Relaxed structures from a DFT study of pyridine adsorbed on bare rutile SnO2(110)

They can include metastable forms and reference structures, such as a clean host or a free molecule. Learned potentials proposed many of the starting structures, and made any amorphous part.

A slab (C5H5NO96Sn48), relaxed in r2SCAN+rVV10 with the first 72 atoms held:
155
Lattice="11.7086 0 0 4.0184 10.9974 0 0 0 34" pbc="T T F"
O 7.163 0.916 5
O 9.784 2.749 5
O 12.405 4.582 5
O 3.318 6.415 5
O 5.939 8.248 5
O 8.56 10.081 5
Sn 5.852 0 6.164
Sn 8.473 1.833 6.164
Sn 11.095 3.666 6.164
Sn 13.716 5.498 6.164
Sn 4.628 7.331 6.164
Sn 7.25 9.164 6.164
O 9.682 0.104 6.285
O 4.644 1.728 6.286
O 12.303 1.937 6.285
O 7.265 3.561 6.286
O 3.216 3.77 6.285
O 9.886 5.394 6.286
O 5.837 5.603 6.285
O 12.507 7.226 6.286
O 8.458 7.436 6.285
O 3.42 9.059 6.286
O 11.079 9.269 6.285
O 6.041 10.892 6.286
Sn 11.706 0 6.57
Sn 2.619 1.833 6.57
Sn 5.24 3.666 6.57
Sn 7.861 5.498 6.57
Sn 10.482 7.331 6.57
Sn 13.104 9.164 6.57
O 7.163 0.916 7.616
O 9.784 2.749 7.616
O 12.405 4.582 7.616
O 3.318 6.415 7.616
O 5.939 8.248 7.616
O 8.56 10.08 7.616
O 11.706 0 8.556
O 2.619 1.833 8.556
O 5.24 3.666 8.556
O 7.861 5.499 8.556
O 10.482 7.332 8.556
O 13.103 9.165 8.556
Sn 7.163 0.916 9.634
Sn 9.784 2.749 9.634
Sn 12.405 4.582 9.634
Sn 3.317 6.415 9.634
Sn 5.939 8.248 9.634
Sn 8.56 10.081 9.634
O 9.226 0.756 9.745
O 5.099 1.077 9.744
O 11.848 2.589 9.745
O 7.72 2.91 9.744
O 2.76 4.421 9.745
O 10.341 4.743 9.744
O 5.381 6.254 9.745
O 12.962 6.576 9.744
O 8.002 8.087 9.745
O 3.875 8.409 9.744
O 10.623 9.92 9.745
O 6.496 10.242 9.744
Sn 1.308 0.916 9.898
Sn 3.929 2.749 9.898
Sn 6.551 4.582 9.898
Sn 9.172 6.415 9.898
Sn 11.793 8.248 9.898
Sn 14.414 10.081 9.898
O 11.706 0 11.166
O 2.619 1.833 11.166
O 5.24 3.666 11.166
O 7.861 5.498 11.166
O 10.482 7.331 11.166
O 13.104 9.164 11.166
O 7.181 0.931 11.721
O 9.784 2.75 11.741
O 12.386 4.569 11.721
O 3.319 6.416 11.712
O 5.938 8.249 11.717
O 8.557 10.081 11.712
Sn 5.857 0.003 12.961
Sn 8.488 1.844 13.036
Sn 11.079 3.655 13.036
Sn 13.71 5.496 12.961
Sn 4.627 7.331 12.982
Sn 7.25 9.165 12.982
O 4.683 1.673 13.132
O 3.175 3.826 13.131
O 5.794 5.661 13.138
O 12.546 7.171 13.134
O 8.418 7.496 13.133
O 3.458 9.001 13.134
O 11.04 9.325 13.133
O 6.083 10.836 13.138
O 9.645 0.157 13.154
Sn 2.622 1.833 13.244
O 12.267 1.988 13.157
O 7.3 3.511 13.158
Sn 5.237 3.666 13.243
O 9.922 5.342 13.155
Sn 7.861 5.502 13.245
Sn 10.483 7.333 13.249
Sn 13.102 9.163 13.249
Sn 15.725 10.995 13.245
O 7.142 0.904 14.311
O 12.425 4.595 14.311
O 3.315 6.415 14.319
O 5.939 8.248 14.326
O 8.563 10.082 14.319
O 9.784 2.749 14.413
O 2.647 1.822 15.263
O 5.21 3.679 15.263
O 7.84 5.537 15.261
O 10.476 7.355 15.268
O 13.109 9.143 15.268
O 4.036 10.961 15.261
Sn 7.15 0.908 16.283
Sn 12.417 4.591 16.283
Sn 3.317 6.427 16.3
Sn 5.938 8.249 16.305
Sn 8.56 10.07 16.3
O 9.154 0.776 16.549
O 11.852 2.656 16.523
O 7.715 2.844 16.521
Sn 9.783 2.75 16.485
O 10.413 4.724 16.549
O 5.125 1.012 16.61
O 2.733 4.488 16.611
O 5.34 6.312 16.608
O 13.007 6.527 16.599
O 7.958 8.136 16.617
O 3.918 8.361 16.616
O 10.578 9.97 16.6
O 6.537 10.185 16.607
Sn 1.314 0.919 16.667
Sn 3.929 2.75 16.727
Sn 6.545 4.581 16.667
Sn 9.184 6.408 16.707
Sn 11.793 8.249 16.72
Sn 14.402 10.09 16.707
O 11.683 0.057 17.865
O 2.588 1.85 17.886
O 5.271 3.649 17.886
O 7.885 5.441 17.865
O 10.475 7.34 17.891
O 13.11 9.158 17.891
N 9.782 2.747 18.737
H 11.836 2.478 18.84
H 7.728 3.019 18.84
C 10.931 2.599 19.418
C 8.631 2.887 19.417
C 10.965 2.585 20.799
C 8.596 2.88 20.799
H 11.916 2.458 21.297
H 7.644 3 21.297
C 9.779 2.726 21.504
H 9.778 2.716 22.587

A slab (C5H5NO96Sn48), relaxed in r2SCAN+rVV10 with the first 72 atoms held:
155
Lattice="11.7086 0 0 4.0184 10.9974 0 0 0 34" pbc="T T F"
O 7.163 0.916 5
O 9.784 2.749 5
O 12.405 4.582 5
O 3.318 6.415 5
O 5.939 8.248 5
O 8.56 10.081 5
Sn 5.852 0 6.164
Sn 8.473 1.833 6.164
Sn 11.095 3.666 6.164
Sn 13.716 5.498 6.164
Sn 4.628 7.331 6.164
Sn 7.25 9.164 6.164
O 9.682 0.104 6.285
O 4.644 1.728 6.286
O 12.303 1.937 6.285
O 7.265 3.561 6.286
O 3.216 3.77 6.285
O 9.886 5.394 6.286
O 5.837 5.603 6.285
O 12.507 7.226 6.286
O 8.458 7.436 6.285
O 3.42 9.059 6.286
O 11.079 9.269 6.285
O 6.041 10.892 6.286
Sn 11.706 0 6.57
Sn 2.619 1.833 6.57
Sn 5.24 3.666 6.57
Sn 7.861 5.498 6.57
Sn 10.482 7.331 6.57
Sn 13.104 9.164 6.57
O 7.163 0.916 7.616
O 9.784 2.749 7.616
O 12.405 4.582 7.616
O 3.318 6.415 7.616
O 5.939 8.248 7.616
O 8.56 10.08 7.616
O 11.706 0 8.556
O 2.619 1.833 8.556
O 5.24 3.666 8.556
O 7.861 5.499 8.556
O 10.482 7.332 8.556
O 13.103 9.165 8.556
Sn 7.163 0.916 9.634
Sn 9.784 2.749 9.634
Sn 12.405 4.582 9.634
Sn 3.317 6.415 9.634
Sn 5.939 8.248 9.634
Sn 8.56 10.081 9.634
O 9.226 0.756 9.745
O 5.099 1.077 9.744
O 11.848 2.589 9.745
O 7.72 2.91 9.744
O 2.76 4.421 9.745
O 10.341 4.743 9.744
O 5.381 6.254 9.745
O 12.962 6.576 9.744
O 8.002 8.087 9.745
O 3.875 8.409 9.744
O 10.623 9.92 9.745
O 6.496 10.242 9.744
Sn 1.308 0.916 9.898
Sn 3.929 2.749 9.898
Sn 6.551 4.582 9.898
Sn 9.172 6.415 9.898
Sn 11.793 8.248 9.898
Sn 14.414 10.081 9.898
O 11.706 0 11.166
O 2.619 1.833 11.166
O 5.24 3.666 11.166
O 7.861 5.498 11.166
O 10.482 7.331 11.166
O 13.104 9.164 11.166
O 7.139 0.947 11.745
O 9.745 2.772 11.728
O 12.403 4.6 11.726
O 3.33 6.405 11.736
O 5.944 8.232 11.732
O 8.562 10.099 11.738
Sn 5.855 0.006 13.034
Sn 8.454 1.831 13.028
Sn 11.096 3.67 12.97
Sn 13.71 5.507 13.004
Sn 4.625 7.339 13.004
Sn 7.248 9.173 12.99
O 12.256 1.993 13.126
O 9.636 0.163 13.163
O 4.665 1.678 13.204
Sn 2.596 1.83 13.232
Sn 5.214 3.663 13.21
O 3.164 3.824 13.155
O 9.928 5.352 13.201
Sn 7.875 5.521 13.212
O 5.805 5.654 13.24
O 12.548 7.18 13.175
Sn 10.491 7.351 13.24
O 8.426 7.498 13.154
O 3.457 9.009 13.18
O 11.046 9.331 13.153
O 6.07 10.835 13.173
Sn 11.695 0.007 13.256
O 7.287 3.532 13.255
Sn 13.102 9.175 13.262
O 9.825 2.742 14.309
O 7.157 0.898 14.4
O 12.408 4.578 14.361
O 3.322 6.408 14.359
O 5.951 8.239 14.356
O 8.561 10.043 14.362
O 11.683 0.018 15.298
O 2.514 1.851 15.265
O 5.097 3.686 15.287
O 7.906 5.65 15.306
O 10.499 7.409 15.286
O 13.106 9.173 15.308
Sn 9.792 2.755 16.276
O 7.75 2.965 16.272
Sn 3.295 6.447 16.344
Sn 5.923 8.269 16.341
Sn 8.558 10.064 16.348
Sn 7.113 0.989 16.439
Sn 6.533 4.617 16.367
Sn 12.412 4.589 16.355
O 5.059 1.054 16.515
Sn 3.821 2.683 16.627
O 10.338 4.711 16.645
O 6.535 10.199 16.634
O 9.161 0.864 16.657
O 11.797 2.661 16.671
O 2.769 4.483 16.733
O 5.355 6.281 16.655
Sn 9.267 6.481 16.662
O 12.983 6.537 16.654
O 3.91 8.365 16.669
O 10.563 10.016 16.72
Sn 14.394 10.113 16.734
Sn 1.266 0.906 16.762
O 7.945 8.094 16.755
Sn 11.806 8.304 16.772
O 11.668 0.018 17.946
O 2.618 1.831 17.925
O 5.524 3.545 17.877
O 10.49 7.324 17.945
O 7.738 5.164 17.966
O 13.085 9.242 17.955
N 7.088 1.886 18.598
C 6.43 3.188 18.871
C 7.425 4.399 19.128
H 8.593 0.633 19.159
C 8.15 1.622 19.284
H 5.903 3.036 19.82
C 8.647 3.922 19.834
H 6.867 5.051 19.815
C 8.895 2.613 20.028
H 9.346 4.683 20.169
H 9.775 2.278 20.562
